Relaxed structures from a DFT study of these cases:
- tricarbonyl(trimethylenemethane)ruthenium adsorbed on a full inhibitor layer of ethanethiol (bound by EtSH → C2H5S* + ½ H2; 5.0 per nm²) on bare TiN(100)
- the reaction Ru(tmm)(CO)3 → Ru(tmm)(CO)2* + CO* (Ru(tmm)(CO)3 = tricarbonyl(trimethylenemethane)ruthenium) at a full inhibitor layer of ethanethiol (bound by EtSH → C2H5S* + ½ H2; 5.0 per nm²) on bare TiN(100)
- the reaction [C2H5S]* + Ru(tmm)(CO)3 → [C2H5S]Ru(tmm)(CO)2* + CO (Ru(tmm)(CO)3 = tricarbonyl(trimethylenemethane)ruthenium) at a full inhibitor layer of ethanethiol (bound by EtSH → C2H5S* + ½ H2; 5.0 per nm²) on bare TiN(100)
- tricarbonyl(trimethylenemethane)ruthenium adsorbed on a full inhibitor layer of ethanethiol (bound by EtSH → C2H5S* + ½ H2; 5.0 per nm²), less one molecule per cell, on bare TiN(100)
- the reaction [C2H5S]* + Ru(tmm)(CO)3 → [C2H5S]Ru(tmm)(CO)2* + CO (Ru(tmm)(CO)3 = tricarbonyl(trimethylenemethane)ruthenium) at a full inhibitor layer of ethanethiol (bound by EtSH → C2H5S* + ½ H2; 5.0 per nm²), less one molecule per cell, on bare TiN(100)
- the reaction Ru(tmm)(CO)3 → Ru(tmm)(CO)2* + CO* (Ru(tmm)(CO)3 = tricarbonyl(trimethylenemethane)ruthenium) at a full inhibitor layer of ethanethiol (bound by EtSH → C2H5S* + ½ H2; 5.0 per nm²), less one molecule per cell, on bare TiN(100)

They can include metastable forms and reference structures, such as a clean host or a free molecule. Learned potentials proposed many of the starting structures, and made any amorphous part.

A slab (C22H46N80O2RuS8Ti80), relaxed in r2SCAN+rVV10 with the first 80 atoms held:
239
Lattice="13.3585 0 0 0 13.3585 0 0 0 27.5" pbc="T T F"
N 0 0 6
N 6.679 0 6
Ti 4.676 0.668 6
Ti 11.355 0.668 6
N 2.672 1.336 6
N 9.351 1.336 6
Ti 0.668 2.004 6
Ti 7.347 2.004 6
N 5.343 2.672 6
N 12.023 2.672 6
Ti 3.34 3.34 6
Ti 10.019 3.34 6
N 1.336 4.008 6
N 8.015 4.008 6
Ti 6.011 4.676 6
Ti 12.691 4.676 6
N 4.008 5.343 6
N 10.687 5.343 6
Ti 2.004 6.011 6
Ti 8.683 6.011 6
N 0 6.679 6
N 6.679 6.679 6
Ti 4.676 7.347 6
Ti 11.355 7.347 6
N 2.672 8.015 6
N 9.351 8.015 6
Ti 0.668 8.683 6
Ti 7.347 8.683 6
N 5.343 9.351 6
N 12.023 9.351 6
Ti 3.34 10.019 6
Ti 10.019 10.019 6
N 1.336 10.687 6
N 8.015 10.687 6
Ti 6.011 11.355 6
Ti 12.691 11.355 6
N 4.008 12.023 6
N 10.687 12.023 6
Ti 2.004 12.691 6
Ti 8.683 12.691 6
Ti 0 0 8.112
Ti 6.679 0 8.112
N 4.676 0.668 8.112
N 11.355 0.668 8.112
Ti 2.672 1.336 8.112
Ti 9.351 1.336 8.112
N 0.668 2.004 8.112
N 7.347 2.004 8.112
Ti 5.343 2.672 8.112
Ti 12.023 2.672 8.112
N 3.34 3.34 8.112
N 10.019 3.34 8.112
Ti 1.336 4.008 8.112
Ti 8.015 4.008 8.112
N 6.011 4.676 8.112
N 12.691 4.676 8.112
Ti 4.008 5.343 8.112
Ti 10.687 5.343 8.112
N 2.004 6.011 8.112
N 8.683 6.011 8.112
Ti 0 6.679 8.112
Ti 6.679 6.679 8.112
N 4.676 7.347 8.112
N 11.355 7.347 8.112
Ti 2.672 8.015 8.112
Ti 9.351 8.015 8.112
N 0.668 8.683 8.112
N 7.347 8.683 8.112
Ti 5.343 9.351 8.112
Ti 12.023 9.351 8.112
N 3.34 10.019 8.112
N 10.019 10.019 8.112
Ti 1.336 10.687 8.112
Ti 8.015 10.687 8.112
N 6.011 11.355 8.112
N 12.691 11.355 8.112
Ti 4.008 12.023 8.112
Ti 10.687 12.023 8.112
N 2.004 12.691 8.112
N 8.683 12.691 8.112
N 0.004 0.009 10.232
Ti 11.325 0.642 10.214
Ti 4.699 0.678 10.249
N 2.678 1.335 10.24
Ti 0.676 2.046 10.206
Ti 3.343 3.334 10.232
Ti 6.019 4.659 10.236
Ti 12.69 4.701 10.227
N 4.005 5.335 10.245
Ti 1.98 5.988 10.224
Ti 8.689 5.999 10.23
Ti 4.657 7.344 10.221
N 9.36 8.019 10.237
Ti 0.662 8.711 10.229
Ti 7.335 8.663 10.198
Ti 3.35 9.996 10.225
Ti 10.05 10.057 10.208
N 8.008 10.688 10.231
Ti 5.975 11.354 10.237
Ti 12.669 11.355 10.231
Ti 2.031 12.672 10.198
Ti 8.704 12.701 10.227
N 9.351 1.342 10.268
Ti 7.345 1.99 10.266
N 5.35 2.667 10.277
N 12.021 2.675 10.251
Ti 10.026 3.353 10.254
N 1.335 4.007 10.251
N 8.019 3.997 10.255
N 10.688 5.349 10.26
N 0.005 6.697 10.28
N 6.673 6.671 10.259
Ti 11.368 7.335 10.255
N 2.657 8.006 10.257
N 5.345 9.337 10.265
N 12.02 9.355 10.258
N 1.341 10.693 10.274
N 4.007 12.018 10.269
N 10.689 12.029 10.267
N 6.686 13.35 10.254
Ti 13.354 0.009 12.197
Ti 2.683 1.345 12.231
Ti 3.99 5.311 12.241
Ti 9.356 7.994 12.219
N 7.407 8.706 12.229
N 9.97 10.033 12.249
Ti 8.006 10.683 12.201
N 1.976 12.746 12.217
N 11.413 0.671 12.265
N 0.676 1.979 12.302
Ti 12.037 2.702 12.257
Ti 8.028 4.013 12.275
N 6.008 4.691 12.333
N 12.689 4.707 12.296
N 2.018 5.956 12.264
N 8.659 6.034 12.328
Ti 0.028 6.707 12.347
N 4.613 7.307 12.283
N 0.633 8.757 12.27
N 3.366 9.942 12.289
N 12.722 11.415 12.318
N 8.682 12.645 12.298
Ti 6.657 13.341 12.322
N 4.668 0.656 12.388
Ti 9.37 1.306 12.376
N 7.364 1.993 12.386
Ti 5.368 2.668 12.442
N 3.327 3.332 12.369
N 10.026 3.328 12.373
Ti 6.652 6.698 12.352
N 11.356 7.368 12.396
Ti 2.649 8.01 12.393
Ti 5.357 9.297 12.362
Ti 12.006 9.418 12.37
Ti 1.396 10.704 12.37
N 5.997 11.315 12.365
Ti 3.994 12.007 12.378
Ti 1.318 3.994 12.484
Ti 10.698 5.352 12.514
Ti 10.665 12.041 12.718
H 7.188 4.571 14.351
S 6.016 7.89 14.545
S 2.68 11.718 14.504
O 6.733 13.023 14.469
S 9.918 0.268 14.648
H 11.798 1.806 14.627
S 1.511 7.804 14.569
H 8.352 8.499 14.611
S 11.162 10.304 14.576
S 0.697 3.961 14.767
S 10.532 5.093 14.849
S 5.434 3.088 15.033
H 3.841 9.701 15.084
H 7.082 10.614 15.145
H 2.656 2.602 15.229
H 13.102 11.57 15.241
C 11.41 1.07 15.343
H 7.829 3.22 15.332
C 7.03 3.961 15.252
C 7.533 8.505 15.346
C 6.245 0.222 15.382
H 2.72 5.869 15.358
H 12.429 6.467 15.379
H 10.944 7.418 15.384
H 12.18 0.303 15.469
C 3.573 10.604 15.639
H 1.147 1.803 15.704
C 1.688 2.754 15.715
C 11.385 6.469 15.701
C 12.496 10.794 15.719
C 2.495 6.855 15.779
H 13.141 9.92 15.829
H 3.439 7.391 15.907
C 7.375 9.9 15.921
H 4.5 11.121 15.902
H 7.805 7.781 16.117
H 6.269 5.702 16.264
C 7.022 4.928 16.42
H 8.315 10.245 16.36
H 10.358 2.535 16.527
H 8.007 5.396 16.5
H 1.843 9.765 16.605
Ru 5.584 1.228 16.743
C 11.127 1.773 16.657
H 6.596 9.919 16.687
C 3.795 0.637 16.82
C 2.775 10.258 16.882
H 11.223 12.06 16.933
H 12.036 2.273 17.005
H 0.86 6.1 16.97
O 2.776 0.183 17.105
C 1.882 3.263 17.135
H 2.574 4.105 17.142
C 1.744 6.727 17.093
C 11.945 11.251 17.058
C 11.294 6.296 17.206
H 10.802 1.068 17.424
H 6.801 4.423 17.357
H 8.304 0.954 17.539
H 11.744 5.35 17.515
H 10.255 6.299 17.543
H 1.427 7.705 17.459
H 3.346 9.57 17.512
H 2.541 11.148 17.465
H 7.894 2.738 17.618
H 0.932 3.598 17.558
H 11.438 10.43 17.568
C 7.556 1.716 17.72
H 11.822 7.108 17.712
H 12.757 11.605 17.699
H 2.289 2.487 17.78
H 2.38 6.272 17.856
H 6.79 12.635 18.362
C 6.048 0.047 18.535
C 6.483 1.412 18.612
H 5.645 3.421 18.643
C 5.426 2.365 18.714
H 5.175 13.101 19.101
H 4.555 2.102 19.301
